Relaxed structures from a DFT study of interstitial Pt inside the layer in free-standing monolayer 1T-PtSe2

They can include metastable forms and reference structures, such as a clean host or a free molecule. Learned potentials proposed many of the starting structures, and made any amorphous part.

A slab (Pt26Se50, charge +1, net moment 1 μB), relaxed in HSE06:
76
Lattice="18.4601 0 0 -9.23 15.9869 0 0 0 19" pbc="T T F"
Se 16.433 1.436 7.97
Se 9.46 13.513 7.972
Se 1.806 1.043 8.116
Se 14.699 4.352 8.142
Se 11.119 10.553 8.143
Se 5.439 1.011 8.239
Se 9.209 1.036 8.202
Se 12.95 1.074 8.175
Se 3.597 4.206 8.237
Se 7.301 4.215 8.204
Se 11.021 4.244 8.155
Se -0.038 4.327 8.22
Se 9.187 7.422 8.155
Se 12.902 7.449 8.16
Se -1.838 7.498 8.229
Se 1.838 7.483 8.223
Se 5.502 7.458 8.202
Se -3.656 10.647 8.23
Se 0.031 10.676 8.227
Se 3.724 10.688 8.192
Se 7.406 10.678 8.176
Se -5.502 13.791 8.222
Se -1.831 13.838 8.223
Se 1.888 13.867 8.192
Se 5.637 13.912 8.162
Pt 8.951 15.826 8.222
Pt 14.86 0.085 9.448
Pt 7.504 12.826 9.45
Pt 11.105 0.016 9.486
Pt 1.728 3.162 9.547
Pt 5.462 3.154 9.528
Pt 9.186 3.179 9.483
Pt 12.887 3.224 9.454
Pt -1.935 3.352 9.499
Pt -3.719 6.442 9.499
Pt -0.005 6.439 9.544
Pt 3.665 6.379 9.513
Pt 7.346 6.366 9.483
Pt 11.043 6.376 9.456
Pt -5.511 9.545 9.5
Pt 9.236 9.548 9.455
Pt -1.813 9.611 9.543
Pt 1.885 9.622 9.516
Pt 5.566 9.609 9.486
Pt -7.295 12.635 9.5
Pt -3.656 12.763 9.545
Pt 0.045 12.808 9.516
Pt 3.768 12.834 9.471
Pt -1.874 15.971 9.514
Pt -5.63 15.903 9.551
Pt 0.283 0.161 10.781
Se 3.592 2.076 10.837
Se 7.342 2.12 10.807
Se 11.062 2.149 10.776
Se 14.733 2.196 10.777
Se 1.825 5.31 10.823
Se 5.507 5.299 10.807
Se 9.2 5.311 10.772
Se 12.887 5.34 10.769
Se -3.672 8.538 10.838
Se 3.729 8.53 10.798
Se 7.392 8.504 10.776
Se 11.069 8.489 10.769
Se 0.044 8.565 10.843
Se -1.791 11.742 10.844
Se 9.268 11.66 10.778
Se 1.93 11.772 10.795
Se 5.635 11.783 10.761
Se -3.72 14.913 10.825
Se 0.022 14.951 10.798
Se 3.792 14.976 10.76
Se -1.888 5.434 10.856
Se -5.468 11.634 10.857
Se 7.427 14.946 10.883
Se -0.228 2.473 11.026
Se -7.201 14.549 11.03

A slab (Pt26Se50), relaxed in HSE06:
76
Lattice="18.4601 0 0 -9.23 15.9869 0 0 0 19" pbc="T T F"
Se 9.458 13.512 7.949
Se 16.432 1.434 7.95
Se 1.787 1.032 8.107
Se 14.699 4.349 8.147
Se 11.116 10.554 8.146
Pt 8.939 15.819 8.127
Se 5.436 1.014 8.247
Se 9.208 1.044 8.205
Se 12.948 1.078 8.175
Se 3.598 4.202 8.244
Se 7.303 4.216 8.221
Se 11.019 4.246 8.171
Se -0.036 4.315 8.226
Se 9.188 7.419 8.17
Se 12.897 7.445 8.165
Se -1.841 7.491 8.222
Se 1.842 7.476 8.215
Se 5.509 7.452 8.204
Se -3.663 10.647 8.223
Se 0.03 10.676 8.21
Se 3.73 10.687 8.183
Se 7.408 10.673 8.174
Se -5.512 13.8 8.228
Se -1.835 13.844 8.217
Se 1.89 13.874 8.183
Se 5.648 13.919 8.158
Pt 14.878 0.086 9.442
Pt 7.513 12.84 9.442
Pt 11.107 0.015 9.485
Pt 5.457 3.151 9.541
Pt 9.186 3.179 9.498
Pt 12.892 3.22 9.462
Pt -1.926 3.337 9.5
Pt -3.717 6.439 9.5
Pt -0.004 6.434 9.536
Pt 3.664 6.376 9.513
Pt 7.346 6.366 9.497
Pt 11.044 6.376 9.47
Pt -5.512 9.548 9.499
Pt -1.814 9.611 9.528
Pt 1.885 9.622 9.501
Pt 5.567 9.612 9.485
Pt 9.235 9.554 9.462
Pt -7.303 12.649 9.499
Pt -3.661 12.767 9.537
Pt 0.045 12.809 9.501
Pt 3.774 12.837 9.458
Pt -1.877 15.972 9.515
Pt 1.718 3.148 9.554
Pt -5.647 15.901 9.558
Se 3.583 2.07 10.84
Se 7.34 2.113 10.816
Se 11.066 2.143 10.783
Se 14.742 2.188 10.772
Se 1.823 5.314 10.823
Se 5.5 5.301 10.815
Se 9.201 5.312 10.789
Se 12.894 5.34 10.777
Se -3.666 8.542 10.834
Se 3.722 8.535 10.793
Se 7.389 8.511 10.782
Se 11.072 8.496 10.776
Se 0.044 8.568 10.828
Se -1.788 11.741 10.828
Se 9.266 11.672 10.771
Se 1.929 11.771 10.777
Se 5.634 11.786 10.753
Se -3.717 14.909 10.825
Se 0.023 14.943 10.794
Se 3.795 14.973 10.753
Pt 0.294 0.167 10.873
Se -1.884 5.433 10.852
Se -5.468 11.638 10.852
Se 7.444 14.955 10.893
Se -0.225 2.473 11.047
Se -7.201 14.55 11.051

A slab (Pt26Se50, net moment 2 μB), relaxed in HSE06:
76
Lattice="18.4601 0 0 -9.23 15.9869 0 0 0 19" pbc="T T F"
Se 16.409 1.391 7.983
Se 9.411 13.515 7.983
Se 1.888 1.089 8.112
Se 5.466 1.029 8.234
Se 9.211 1.051 8.203
Se 12.937 1.082 8.175
Se 3.625 4.219 8.233
Se 7.321 4.227 8.215
Se -0.03 4.31 8.217
Se 11.028 4.25 8.175
Se 14.702 4.337 8.153
Se 9.195 7.426 8.174
Se 12.899 7.447 8.169
Se -1.843 7.487 8.216
Se 1.844 7.473 8.213
Se 5.515 7.452 8.202
Se -3.668 10.647 8.216
Se 11.108 10.564 8.153
Se 0.024 10.672 8.206
Se 3.722 10.681 8.186
Se 7.406 10.664 8.174
Se -5.512 13.806 8.218
Se -1.836 13.848 8.214
Se 1.88 13.87 8.186
Se 5.622 13.904 8.17
Pt 9.012 15.861 8.187
Pt 11.099 0.012 9.488
Pt 14.839 0.063 9.463
Pt 1.757 3.168 9.538
Pt 5.478 3.163 9.532
Pt 9.195 3.183 9.499
Pt 12.895 3.219 9.469
Pt -1.922 3.329 9.498
Pt -3.714 6.434 9.499
Pt -0.004 6.429 9.53
Pt 3.67 6.381 9.514
Pt 7.354 6.372 9.499
Pt 11.049 6.38 9.475
Pt -5.515 9.553 9.499
Pt -1.819 9.607 9.523
Pt 1.877 9.616 9.501
Pt 5.561 9.607 9.487
Pt 9.235 9.558 9.468
Pt -7.307 12.657 9.5
Pt -3.664 12.768 9.53
Pt 0.036 12.804 9.501
Pt 3.753 12.825 9.469
Pt 7.474 12.82 9.462
Pt -5.608 15.924 9.54
Pt -1.868 15.975 9.514
Pt 0.222 0.125 10.809
Se 3.609 2.084 10.831
Se 7.351 2.117 10.815
Se 11.067 2.14 10.787
Se 14.743 2.183 10.782
Se 1.824 5.325 10.826
Se 5.509 5.307 10.815
Se 9.207 5.316 10.793
Se 12.898 5.341 10.782
Se -1.877 5.423 10.845
Se -3.669 8.539 10.829
Se 3.715 8.536 10.798
Se 7.387 8.515 10.786
Se 11.074 8.5 10.782
Se 0.035 8.561 10.824
Se -5.472 11.649 10.845
Se -1.798 11.736 10.824
Se 9.262 11.676 10.782
Se 1.909 11.76 10.785
Se 5.606 11.769 10.769
Se -3.706 14.903 10.827
Se 0.02 14.936 10.799
Se 3.765 14.957 10.769
Se 7.347 14.9 10.887
Se -0.181 2.47 11.014
Se -7.179 14.592 11.017

A slab (Pt26Se50, net moment 4 μB), relaxed in HSE06:
76
Lattice="18.4601 0 0 -9.23 15.9869 0 0 0 19" pbc="T T F"
Se 16.391 1.234 7.997
Se 9.264 13.578 7.997
Se 2.052 1.184 8.055
Se 14.721 4.281 8.112
Se 12.899 7.447 8.122
Se 11.068 10.608 8.113
Se 5.524 1.059 8.223
Se 9.222 1.055 8.202
Se 12.912 1.061 8.172
Se 7.352 4.244 8.208
Se 11.042 4.248 8.159
Se 0.002 4.283 8.191
Se 3.68 4.255 8.223
Se 9.2 7.439 8.159
Se -1.837 7.472 8.166
Se 1.85 7.47 8.205
Se 5.525 7.459 8.202
Se -3.678 10.66 8.166
Se 0.015 10.667 8.195
Se 3.7 10.669 8.205
Se 7.375 10.651 8.172
Se -5.519 13.847 8.192
Se -1.836 13.854 8.206
Se 1.859 13.856 8.205
Se 5.564 13.87 8.197
Pt 9.21 15.976 8.267
Pt 11.06 6.386 9.448
Pt 14.751 6.407 9.438
Pt 12.924 9.572 9.438
Pt 11.084 0.001 9.501
Pt 14.786 0.025 9.479
Pt 1.815 3.211 9.533
Pt 5.517 3.185 9.529
Pt 9.215 3.19 9.494
Pt 12.905 3.203 9.453
Pt 16.576 3.252 9.457
Pt -0.006 6.412 9.496
Pt 3.684 6.398 9.515
Pt 7.37 6.385 9.494
Pt -1.841 9.595 9.48
Pt 1.854 9.602 9.506
Pt 5.543 9.598 9.501
Pt 9.226 9.575 9.453
Pt 11.104 12.729 9.457
Pt -3.68 12.776 9.497
Pt 0.013 12.792 9.506
Pt 3.714 12.802 9.504
Pt 7.415 12.793 9.479
Pt -5.542 15.954 9.533
Pt -1.847 15.978 9.515
Se 12.914 5.337 10.743
Se 11.079 8.515 10.743
Se 3.656 2.111 10.833
Se 7.378 2.124 10.818
Se 11.078 2.141 10.786
Se 14.756 2.164 10.765
Se 1.83 5.347 10.818
Se 5.529 5.327 10.818
Se 9.229 5.328 10.782
Se -1.883 5.367 10.772
Se -3.698 8.523 10.761
Se -0.003 8.539 10.8
Se 3.696 8.536 10.814
Se 7.393 8.524 10.786
Se -5.523 11.672 10.772
Se -1.837 11.715 10.8
Se 1.866 11.735 10.807
Se 5.568 11.742 10.8
Se 9.252 11.697 10.765
Se -3.685 14.898 10.818
Se 0.01 14.92 10.814
Se 3.723 14.938 10.8
Pt 0.197 0.114 10.89
Se 7.3 14.872 10.905
Se -0.11 2.494 11.003
Se -7.125 14.644 11.003

A slab (Pt26Se50, charge -1, net moment 3 μB), relaxed in r2SCAN+rVV10:
76
Lattice="18.4222 0 0 -9.2111 15.9541 0 0 0 19" pbc="T T F"
Se 16.363 1.351 7.986
Se 9.351 13.495 7.988
Se 1.919 1.108 8.106
Se 12.883 1.09 8.15
Se 14.666 4.326 8.133
Se 11.079 10.54 8.134
Se 7.385 10.612 8.15
Se 5.488 1.048 8.209
Se 9.194 1.064 8.179
Se 3.652 4.229 8.209
Se 7.324 4.229 8.201
Se 11.008 4.25 8.166
Se -0.022 4.297 8.199
Se 5.518 7.431 8.179
Se 9.185 7.409 8.166
Se 12.871 7.432 8.154
Se -1.843 7.465 8.186
Se 1.847 7.453 8.184
Se -3.668 10.626 8.186
Se 0.02 10.648 8.17
Se 3.713 10.649 8.156
Se -5.502 13.787 8.201
Se -1.833 13.827 8.184
Se 1.867 13.845 8.156
Se 5.599 13.869 8.156
Pt 9.018 15.843 8.191
Pt 11.066 0.01 9.488
Pt 14.776 0.053 9.466
Pt 1.78 3.186 9.535
Pt 5.485 3.167 9.537
Pt 9.183 3.181 9.511
Pt 12.869 3.211 9.479
Pt -1.907 3.306 9.499
Pt -3.703 6.417 9.501
Pt -0.001 6.416 9.523
Pt 3.672 6.378 9.514
Pt 7.346 6.362 9.511
Pt 11.033 6.37 9.491
Pt -5.506 9.539 9.501
Pt 9.215 9.54 9.479
Pt -1.819 9.586 9.511
Pt 1.867 9.593 9.492
Pt 5.541 9.578 9.489
Pt -7.302 12.65 9.502
Pt -3.656 12.745 9.523
Pt 0.03 12.775 9.492
Pt 3.728 12.789 9.465
Pt 7.433 12.77 9.467
Pt -5.562 15.903 9.536
Pt -1.852 15.946 9.514
Pt 0.196 0.114 10.809
Se 3.614 2.087 10.846
Se 7.346 2.111 10.847
Se 11.047 2.129 10.818
Se 14.716 2.17 10.801
Se 5.501 5.307 10.846
Se 9.194 5.308 10.833
Se 12.882 5.33 10.815
Se -3.658 8.524 10.848
Se 0.029 8.547 10.836
Se 3.696 8.525 10.824
Se 7.367 8.503 10.818
Se 11.057 8.491 10.816
Se -1.795 11.706 10.836
Se 1.89 11.727 10.801
Se 5.562 11.727 10.793
Se 9.236 11.659 10.802
Se 0.02 14.892 10.824
Se 3.725 14.908 10.793
Se 1.828 5.343 10.852
Se -1.866 5.416 10.867
Se -5.453 11.63 10.868
Se 7.295 14.848 10.896
Se -3.67 14.866 10.853
Se -0.138 2.461 11.013
Se -7.15 14.605 11.014

A slab (Pt26Se50, charge -1, net moment 3 μB), relaxed in HSE06:
76
Lattice="18.4601 0 0 -9.23 15.9869 0 0 0 19" pbc="T T F"
Se 16.385 1.36 8.003
Se 9.37 13.51 8.002
Se 1.921 1.109 8.136
Se 5.498 1.049 8.23
Se 9.213 1.065 8.2
Se 12.91 1.091 8.171
Se 3.658 4.237 8.23
Se 7.338 4.237 8.223
Se -0.023 4.305 8.223
Se 11.03 4.258 8.186
Se 14.699 4.332 8.157
Se 5.529 7.446 8.2
Se 9.203 7.423 8.186
Se 12.896 7.446 8.174
Se -1.848 7.479 8.207
Se 1.849 7.468 8.205
Se -3.677 10.647 8.207
Se 7.4 10.635 8.17
Se 11.101 10.564 8.156
Se 0.018 10.668 8.19
Se 3.719 10.669 8.177
Se -5.513 13.815 8.223
Se -1.838 13.855 8.205
Se 1.869 13.873 8.177
Se 5.605 13.895 8.175
Pt 9.027 15.87 8.193
Pt 11.087 0.009 9.487
Pt 14.801 0.053 9.461
Pt 1.784 3.196 9.539
Pt 5.495 3.173 9.536
Pt 9.202 3.187 9.51
Pt 12.895 3.217 9.478
Pt -1.912 3.313 9.5
Pt -3.712 6.43 9.5
Pt -0.003 6.428 9.522
Pt 3.679 6.39 9.513
Pt 7.361 6.376 9.509
Pt 11.055 6.383 9.49
Pt -5.518 9.558 9.5
Pt -1.824 9.605 9.51
Pt 1.87 9.612 9.49
Pt 5.552 9.597 9.487
Pt 9.233 9.559 9.477
Pt -7.317 12.674 9.5
Pt -3.664 12.77 9.522
Pt 0.029 12.8 9.49
Pt 3.735 12.815 9.463
Pt 7.446 12.791 9.461
Pt -5.57 15.934 9.539
Pt -1.856 15.978 9.513
Pt 0.205 0.118 10.809
Se 3.625 2.093 10.825
Se 7.361 2.115 10.823
Se 11.069 2.133 10.795
Se 14.744 2.173 10.777
Se 5.512 5.318 10.823
Se 9.213 5.319 10.81
Se 12.908 5.341 10.793
Se -1.871 5.424 10.843
Se 1.831 5.353 10.829
Se -3.666 8.542 10.826
Se 3.702 8.541 10.8
Se 7.381 8.519 10.794
Se 11.079 8.508 10.792
Se 0.028 8.564 10.814
Se -5.468 11.655 10.844
Se -1.799 11.729 10.814
Se 9.253 11.682 10.777
Se 1.893 11.751 10.777
Se 5.574 11.751 10.769
Se -3.679 14.896 10.829
Se 0.018 14.922 10.8
Se 3.733 14.938 10.77
Se 7.311 14.879 10.864
Se -0.14 2.478 10.998
Se -7.155 14.626 10.998

A slab (Pt26Se50, charge -1, net moment 1 μB), relaxed in HSE06:
76
Lattice="18.4601 0 0 -9.23 15.9869 0 0 0 19" pbc="T T F"
Se 16.399 1.352 8.008
Se 9.37 13.524 8.008
Se 1.952 1.127 8.094
Se 5.496 1.047 8.22
Se 9.214 1.065 8.196
Se 12.916 1.092 8.17
Se 3.655 4.236 8.219
Se 7.341 4.238 8.216
Se -0.024 4.301 8.216
Se 11.034 4.258 8.186
Se 14.703 4.327 8.158
Se 5.53 7.447 8.196
Se 9.204 7.426 8.186
Se 12.898 7.446 8.174
Se -1.848 7.478 8.204
Se 1.849 7.467 8.201
Se -3.678 10.647 8.204
Se 7.403 10.64 8.17
Se 11.099 10.569 8.158
Se 0.017 10.668 8.187
Se 3.719 10.671 8.176
Se -5.517 13.815 8.217
Se -1.839 13.855 8.201
Se 1.87 13.872 8.176
Se 5.606 13.894 8.178
Pt 9.05 15.882 8.161
Pt 11.089 0.009 9.485
Pt 14.805 0.049 9.468
Pt 1.786 3.189 9.525
Pt 5.495 3.172 9.526
Pt 9.203 3.187 9.506
Pt 12.898 3.216 9.478
Pt -1.91 3.31 9.499
Pt -3.71 6.428 9.498
Pt -0.002 6.425 9.517
Pt 3.679 6.388 9.507
Pt 7.362 6.376 9.506
Pt 11.056 6.383 9.489
Pt -5.518 9.56 9.498
Pt -1.825 9.604 9.507
Pt 1.869 9.611 9.487
Pt 5.552 9.598 9.485
Pt 9.234 9.562 9.478
Pt -7.318 12.678 9.5
Pt -3.667 12.772 9.517
Pt 0.028 12.8 9.487
Pt 3.735 12.814 9.465
Pt 7.445 12.797 9.468
Pt -5.576 15.939 9.525
Pt -1.858 15.978 9.507
Pt 0.169 0.098 10.809
Se 3.625 2.093 10.814
Se 7.359 2.116 10.815
Se 11.069 2.132 10.792
Se 14.747 2.171 10.78
Se 1.83 5.345 10.822
Se 5.512 5.315 10.815
Se 9.213 5.319 10.807
Se 12.909 5.341 10.792
Se -1.868 5.418 10.838
Se -3.666 8.541 10.822
Se 3.701 8.54 10.797
Se 7.381 8.52 10.792
Se 11.079 8.509 10.792
Se 0.027 8.561 10.809
Se -5.472 11.66 10.839
Se -1.802 11.73 10.809
Se 1.89 11.749 10.775
Se 9.254 11.685 10.78
Se 5.573 11.75 10.772
Se -3.687 14.899 10.822
Se 0.017 14.923 10.797
Se 3.732 14.938 10.772
Se 7.289 14.866 10.887
Se -0.133 2.467 10.992
Se -7.16 14.637 10.992

A slab (Pt26Se50, charge -2), relaxed in r2SCAN+rVV10:
76
Lattice="18.4222 0 0 -9.2111 15.9541 0 0 0 19" pbc="T T F"
Se 16.18 1.258 7.588
Se 5.159 14.077 7.588
Se 12.408 1.346 7.896
Se 0.044 4.205 8.134
Se 14.649 4.311 8.065
Se 3.75 10.624 8.134
Se 1.75 13.877 8.064
Se 9.048 1.146 8.171
Se 10.901 4.356 8.171
Se -1.831 7.439 8.204
Se 1.868 7.431 8.192
Se 0.012 10.631 8.204
Se 5.491 1.06 8.316
Se 3.671 4.227 8.274
Se 7.286 4.303 8.277
Se 5.545 7.473 8.274
Se 9.197 7.48 8.317
Se 12.883 7.484 8.314
Se -1.881 13.82 8.314
Se 1.87 0.925 8.374
Se -3.659 10.622 8.388
Se 7.503 10.683 8.374
Pt 7.339 14.909 8.437
Se 11.143 10.634 8.529
Se 9.485 13.67 8.485
Se -5.479 13.752 8.529
Pt 14.344 0.229 8.881
Pt 16.524 3.125 9.293
Pt 3.714 12.847 9.294
Pt 10.926 0.061 9.4
Pt 12.78 3.272 9.4
Pt 9.134 3.237 9.549
Pt 0.019 6.333 9.485
Pt -3.663 6.352 9.527
Pt 1.895 9.582 9.485
Pt 0.037 12.761 9.527
Pt 7.346 -0.001 9.622
Pt 1.805 3.13 9.565
Pt 5.487 3.197 9.627
Pt 3.682 6.384 9.561
Pt 7.345 6.414 9.627
Pt 11.044 6.404 9.622
Pt -1.772 9.533 9.592
Pt 5.562 9.637 9.565
Pt 9.275 9.539 9.748
Pt -5.465 15.917 9.747
Pt -5.44 9.518 9.763
Pt -3.593 12.718 9.762
Pt 7.645 12.692 9.839
Pt -9.01 15.752 9.838
Pt -7.212 12.674 9.981
Se 14.652 2.055 10.523
Se 3.705 15.003 10.523
Se -0.15 2.064 10.748
Se 5.507 11.863 10.748
Se 11.006 2.156 10.785
Se -1.818 5.186 10.754
Se 1.819 5.29 10.847
Se 0.09 8.458 10.837
Se 3.698 8.544 10.847
Se 1.969 11.747 10.754
Se 7.352 2.139 10.931
Se 5.49 5.34 10.934
Se 9.193 5.329 10.931
Se 12.93 5.293 10.862
Se 0.04 14.875 10.861
Se 3.646 2.142 10.965
Se -3.548 8.413 10.97
Se 7.338 8.536 10.965
Se -1.691 11.631 10.97
Se 11.122 8.445 11.071
Se -3.594 14.864 11.07
Se -5.308 11.574 11.185
Se 9.428 11.484 11.307
Se -7.072 14.812 11.307
Se 7.922 14.572 11.412

A slab (Pt26Se50), relaxed in r2SCAN+rVV10:
76
Lattice="18.4222 0 0 -9.2111 15.9541 0 0 0 19" pbc="T T F"
Se 1.858 1.074 7.043
Se 12.879 1.074 7.044
Se 7.369 4.255 7.049
Se 7.368 10.618 7.044
Se 5.531 1.064 7.052
Se 9.206 1.063 7.053
Se 16.58 1.055 7.117
Se -0.011 4.252 7.078
Se 3.686 4.26 7.052
Se 11.051 4.26 7.053
Se 14.747 4.252 7.079
Se -1.843 7.448 7.08
Se 1.837 7.449 7.071
Se 5.523 7.442 7.052
Se 9.214 7.443 7.053
Se 12.899 7.449 7.071
Se -3.684 10.636 7.08
Se -0.002 10.636 7.079
Se 3.681 10.647 7.078
Se 11.055 10.648 7.078
Se -5.535 13.821 7.078
Se -1.843 13.823 7.071
Se 1.85 13.821 7.078
Se 5.535 13.833 7.118
Se 9.201 13.833 7.118
Pt 0.034 0.021 8.415
Pt 3.683 0.002 8.385
Pt 7.368 0.001 8.386
Pt 11.054 0.002 8.386
Pt 14.703 0.021 8.415
Pt -1.843 3.192 8.418
Pt 1.842 3.191 8.384
Pt 5.527 3.192 8.376
Pt 9.21 3.192 8.376
Pt 12.895 3.19 8.385
Pt -3.685 6.382 8.4
Pt -0.001 6.382 8.4
Pt 3.684 6.383 8.385
Pt 7.368 6.382 8.376
Pt 11.053 6.383 8.386
Pt -5.528 9.574 8.4
Pt -1.843 9.573 8.405
Pt 1.842 9.574 8.4
Pt 5.527 9.573 8.385
Pt 9.209 9.574 8.385
Pt 7.368 12.724 8.416
Pt -7.369 12.764 8.419
Pt -3.686 12.764 8.4
Pt 0 12.764 8.4
Pt 3.683 12.764 8.419
Se 0.015 2.136 9.737
Se 3.689 2.131 9.704
Se 7.368 2.131 9.702
Se 11.048 2.131 9.705
Se 14.723 2.135 9.737
Se -1.843 5.323 9.731
Se 1.847 5.313 9.713
Se 5.529 5.317 9.701
Se 9.208 5.317 9.702
Se 12.89 5.313 9.713
Se -3.688 8.508 9.726
Se 0.003 8.508 9.726
Se 3.691 8.509 9.713
Se 7.368 8.504 9.704
Se 11.045 8.509 9.713
Se -5.524 11.699 9.731
Se -1.843 11.705 9.726
Se 1.838 11.698 9.731
Se 5.527 11.683 9.737
Se 9.209 11.684 9.738
Se -7.356 14.901 9.737
Se -3.688 14.898 9.713
Se 0.002 14.898 9.714
Se 3.671 14.901 9.737
Pt 7.369 14.892 9.734
Se 7.371 14.894 11.957

A slab (Pt26Se50), relaxed in HSE06:
76
Lattice="18.4601 0 0 -9.23 15.9869 0 0 0 19" pbc="T T F"
Se 1.859 1.073 7.059
Se 5.544 1.066 7.058
Se 9.227 1.065 7.058
Se 12.913 1.072 7.059
Se 16.615 1.051 7.141
Se -0.01 4.259 7.087
Se 3.695 4.268 7.058
Se 7.385 4.263 7.053
Se 11.075 4.268 7.058
Se 14.78 4.259 7.087
Se -1.845 7.462 7.085
Se 1.842 7.463 7.076
Se 5.536 7.457 7.058
Se 9.234 7.457 7.058
Se 12.928 7.464 7.077
Se 7.385 10.646 7.059
Se -3.69 10.658 7.085
Se 0 10.658 7.084
Se 3.691 10.67 7.087
Se 11.079 10.67 7.088
Se -5.546 13.849 7.087
Se 1.856 13.849 7.087
Se -1.845 13.851 7.076
Se 5.552 13.863 7.141
Se 9.218 13.863 7.141
Pt 0.041 0.023 8.414
Pt 3.695 0.002 8.371
Pt 7.385 0 8.369
Pt 11.076 0.002 8.371
Pt 14.731 0.023 8.415
Pt -1.845 3.199 8.409
Pt 1.849 3.199 8.371
Pt 5.54 3.198 8.359
Pt 9.23 3.198 8.359
Pt 12.921 3.199 8.371
Pt -3.691 6.395 8.384
Pt 0.001 6.395 8.384
Pt 3.693 6.395 8.369
Pt 7.385 6.394 8.359
Pt 11.077 6.395 8.369
Pt -5.537 9.593 8.384
Pt -1.845 9.593 8.387
Pt 1.847 9.593 8.384
Pt 5.539 9.59 8.371
Pt 9.231 9.59 8.371
Pt 7.385 12.745 8.415
Pt -7.382 12.789 8.409
Pt -3.691 12.79 8.384
Pt 0.001 12.79 8.384
Pt 3.692 12.789 8.409
Se 0.021 2.146 9.706
Se 3.7 2.136 9.668
Se 7.385 2.135 9.664
Se 11.07 2.136 9.669
Se 14.75 2.146 9.707
Se -1.845 5.337 9.695
Se 1.852 5.326 9.676
Se 5.542 5.328 9.663
Se 9.228 5.328 9.663
Se 12.918 5.325 9.676
Se -3.694 8.525 9.687
Se 0.004 8.525 9.687
Se 3.699 8.524 9.676
Se 7.385 8.518 9.668
Se 11.071 8.524 9.676
Se -5.531 11.721 9.695
Se -1.845 11.727 9.687
Se 1.84 11.72 9.695
Se 5.536 11.7 9.707
Se 9.234 11.701 9.707
Se -7.362 14.931 9.707
Se -3.692 14.928 9.676
Se 0.002 14.928 9.676
Se 3.672 14.931 9.707
Pt 7.386 14.922 9.731
Se 7.392 14.918 11.947

A slab (Pt26Se50, charge +2, net moment 2 μB), relaxed in HSE06:
76
Lattice="18.4601 0 0 -9.23 15.9869 0 0 0 19" pbc="T T F"
Se 16.429 1.426 7.947
Se 9.449 13.515 7.948
Se 1.818 1.049 8.109
Se 11.02 4.244 8.145
Se 14.707 4.34 8.133
Se 9.185 7.422 8.145
Se 11.112 10.566 8.133
Se 5.632 13.909 8.141
Se 9.203 1.033 8.201
Se 12.945 1.07 8.162
Se 7.295 4.212 8.204
Se -0.031 4.322 8.227
Se -1.834 7.495 8.236
Se 1.834 7.479 8.232
Se 5.497 7.454 8.201
Se 12.906 7.451 8.156
Se -3.657 10.651 8.236
Se 0.026 10.673 8.236
Se 3.716 10.683 8.189
Se 7.399 10.676 8.162
Se -5.503 13.8 8.228
Se -1.836 13.835 8.233
Se 1.88 13.863 8.188
Pt 8.977 15.84 8.206
Se 5.434 1.01 8.253
Se 3.593 4.201 8.252
Pt 14.856 0.083 9.431
Pt 12.889 3.221 9.443
Pt 11.045 6.377 9.448
Pt 9.234 9.552 9.443
Pt 7.5 12.824 9.432
Pt 11.102 0.016 9.48
Pt 5.464 3.155 9.541
Pt 9.187 3.18 9.479
Pt -1.923 3.332 9.5
Pt -3.714 6.433 9.5
Pt 3.667 6.381 9.522
Pt 7.347 6.366 9.479
Pt -5.515 9.554 9.5
Pt 1.884 9.621 9.523
Pt 5.564 9.606 9.48
Pt -7.306 12.655 9.5
Pt 0.044 12.808 9.523
Pt 3.767 12.833 9.46
Pt -1.871 15.972 9.522
Pt 1.732 3.163 9.569
Pt -0.003 6.435 9.558
Pt -1.815 9.61 9.553
Pt -3.659 12.766 9.558
Pt -5.625 15.905 9.57
Se 5.639 11.786 10.749
Se 3.797 14.978 10.748
Pt 0.255 0.146 10.793
Se 7.351 2.124 10.814
Se 11.067 2.152 10.769
Se 14.734 2.188 10.773
Se 1.832 5.312 10.839
Se 5.515 5.304 10.813
Se 9.205 5.315 10.766
Se 12.888 5.336 10.765
Se -3.675 8.536 10.844
Se 3.734 8.533 10.801
Se 7.397 8.508 10.769
Se 11.065 8.493 10.765
Se 9.262 11.666 10.774
Se 1.936 11.775 10.797
Se -3.714 14.917 10.84
Se 0.027 14.954 10.801
Se 3.599 2.079 10.86
Se -1.882 5.421 10.867
Se 0.045 8.565 10.856
Se -5.476 11.646 10.867
Se -1.79 11.744 10.856
Se 7.413 14.938 10.891
Se -0.217 2.472 11.051
Se -7.198 14.56 11.053
